Relaxed surfaces of Tl2Ag2TeS (P21/m)

Miller indices refer to the conventional cell with roughly a = 8.5 Å, b = 4.7 Å, c = 7.6 Å, beta = 88.7°. A slab's termination, or an adsorbate's site, needn't be the most stable one. Unless it was free, the lattice is the bulk crystal's, which may come from another functional.

A (100) slab (8 Ag, 4 S, 4 Te and 8 Tl atoms), relaxed in r2SCAN+rVV10:
24
Lattice="4.6587 0 0 0 7.5529 0 0 0 31.7076" pbc="T T F"
Tl 1.165 6.851 7.672
Te 3.494 4.737 8.774
Ag 1.165 3.258 9.331
S 1.165 0.874 10.132
Ag 3.494 7.157 10.219
Tl 3.494 2.498 11.614
Tl 1.165 5.391 11.632
Ag 1.165 0.657 12.975
S 3.494 7.008 13.115
Te 1.165 3.127 14.307
Ag 3.494 4.761 14.256
Tl 1.165 6.509 15.731
Tl 3.494 1.453 15.976
Te 3.494 4.836 17.4
Ag 1.165 3.201 17.452
S 1.165 0.955 18.593
Ag 3.494 7.305 18.732
Tl 3.494 2.571 20.075
Tl 1.165 5.464 20.093
Ag 1.165 0.805 21.489
S 3.494 7.088 21.575
Ag 3.494 4.704 22.377
Te 1.165 3.226 22.934
Tl 3.494 1.111 24.036

A (100) slab (8 Ag, 4 S, 4 Te and 8 Tl atoms), relaxed in r2SCAN+rVV10 with the first 10 atoms held:
24
Lattice="4.6587 0 0 0 7.5529 0 0 0 31.3978" pbc="T T F"
Te 3.494 4.846 13.004
Ag 1.165 3.213 13.074
S 1.165 0.954 14.201
Ag 3.494 7.298 14.389
Tl 3.494 2.625 15.738
Tl 1.165 5.474 15.66
Ag 1.165 0.8 17.009
S 3.494 7.145 17.197
Ag 3.494 4.886 18.324
Te 1.165 3.253 18.394
Tl 1.165 5.484 7.382
S 3.494 7.079 8.727
Ag 1.165 0.588 8.919
Te 1.165 3.237 9.735
Ag 3.494 4.831 9.845
Tl 3.494 1.589 11.433
Tl 1.165 6.565 11.532
Tl 3.494 1.534 19.866
Tl 1.165 6.51 19.965
Ag 1.165 3.268 21.553
Te 3.494 4.862 21.663
Ag 3.494 7.511 22.479
S 1.165 1.02 22.671
Tl 3.494 2.615 24.016

A (010) slab (12 Ag, 6 S, 6 Te and 12 Tl atoms), relaxed in r2SCAN+rVV10:
36
Lattice="7.5529 0 0 0.1365 8.4601 0 0 0 26.0467" pbc="T T F"
Te 3.008 2.836 6.774
Ag 2.119 5.337 7.062
Tl 6.235 3.852 7.188
Tl 5.6 8.218 7.288
S 0.817 7.305 7.447
Ag 0.872 1.491 7.718
Ag 4.236 2.62 9.297
Te 4.783 5.73 9.428
S 6.61 1.604 9.474
Tl 1.236 4.117 9.61
Tl 2.677 8.262 9.584
Ag 7.321 6.908 9.74
Ag 0.523 1.256 11.674
Ag 3.093 5.705 11.744
Tl 6.319 4.061 11.847
Te 2.987 2.655 11.865
Tl 5.35 8.362 11.856
S 0.906 6.99 11.997
S 6.783 1.47 14.05
Tl 2.34 0.098 14.191
Tl 1.37 4.399 14.2
Te 4.703 5.806 14.182
Ag 4.597 2.755 14.303
Ag 7.167 7.204 14.372
Ag 0.368 1.553 16.307
Tl 6.453 4.343 16.436
Tl 5.012 0.198 16.462
Te 2.907 2.73 16.619
S 1.08 6.856 16.573
Ag 3.454 5.84 16.75
Ag 6.818 6.969 18.329
S 6.872 1.155 18.599
Tl 2.09 0.242 18.759
Tl 1.454 4.608 18.859
Ag 5.571 3.123 18.985
Te 4.682 5.624 19.272

A (201) slab (12 Ag, 6 S, 6 Te and 12 Tl atoms), relaxed in r2SCAN+rVV10 with the first 12 atoms held:
36
Lattice="4.6587 0 0 0 17.1946 0 0 0 24.6317" pbc="T T F"
Ag 3.494 9.292 10.916
Tl 1.165 7.078 11.125
S 1.165 10.437 11.347
Ag 1.165 12.958 11.477
Tl 1.165 16.714 11.534
Te 3.494 14.414 12.22
Te 1.165 3.8 12.412
Tl 3.494 1.5 13.098
Ag 3.494 5.256 13.154
S 3.494 7.777 13.285
Tl 3.494 11.136 13.507
Ag 1.165 8.922 13.715
Ag 3.494 3.78 7.016
Tl 1.165 0.586 7.46
S 1.165 3.91 7.54
Ag 1.165 6.34 8.071
Tl 1.165 10.172 8.302
Te 3.494 7.883 8.444
Te 1.165 14.604 8.531
Tl 3.494 12.523 9.321
Ag 3.494 15.936 9.402
S 3.494 1.256 9.556
Ag 1.165 2.407 9.918
Tl 3.494 4.543 9.943
Tl 1.165 13.671 14.689
Ag 3.494 15.807 14.714
S 1.165 16.958 15.075
Ag 1.165 2.278 15.23
Tl 1.165 5.691 15.311
Te 3.494 3.61 16.101
Te 1.165 10.331 16.187
Tl 3.494 8.042 16.33
Ag 3.494 11.874 16.561
S 3.494 14.304 17.092
Tl 3.494 0.433 17.172
Ag 1.165 14.434 17.615

A (10-1) slab (8 Ag, 4 S, 4 Te and 8 Tl atoms), relaxed in r2SCAN+rVV10 with the first 12 atoms held:
24
Lattice="4.6587 0 0 0 11.4324 0 0 0 23.9933" pbc="T T F"
Te 1.165 7.434 9.595
Ag 3.494 1.324 9.693
S 1.165 0.651 10.714
Ag 3.494 6.387 10.85
Tl 3.494 9.822 10.917
Tl 1.165 4.158 11.204
Tl 3.494 2.194 12.789
Tl 1.165 7.963 13.077
Ag 1.165 11.397 13.143
S 3.494 5.702 13.28
Ag 1.165 5.029 14.301
Te 3.494 10.351 14.399
Tl 1.165 1.382 7.058
Tl 3.494 7.859 7.188
S 3.494 10.672 7.79
Te 3.494 3.624 8.177
Ag 1.165 4.985 8.341
Ag 1.165 10.139 8.649
Ag 3.494 7.645 15.344
Ag 3.494 1.368 15.652
Te 1.165 2.729 15.816
S 1.165 7.113 16.204
Tl 1.165 9.926 16.805
Tl 3.494 4.97 16.936
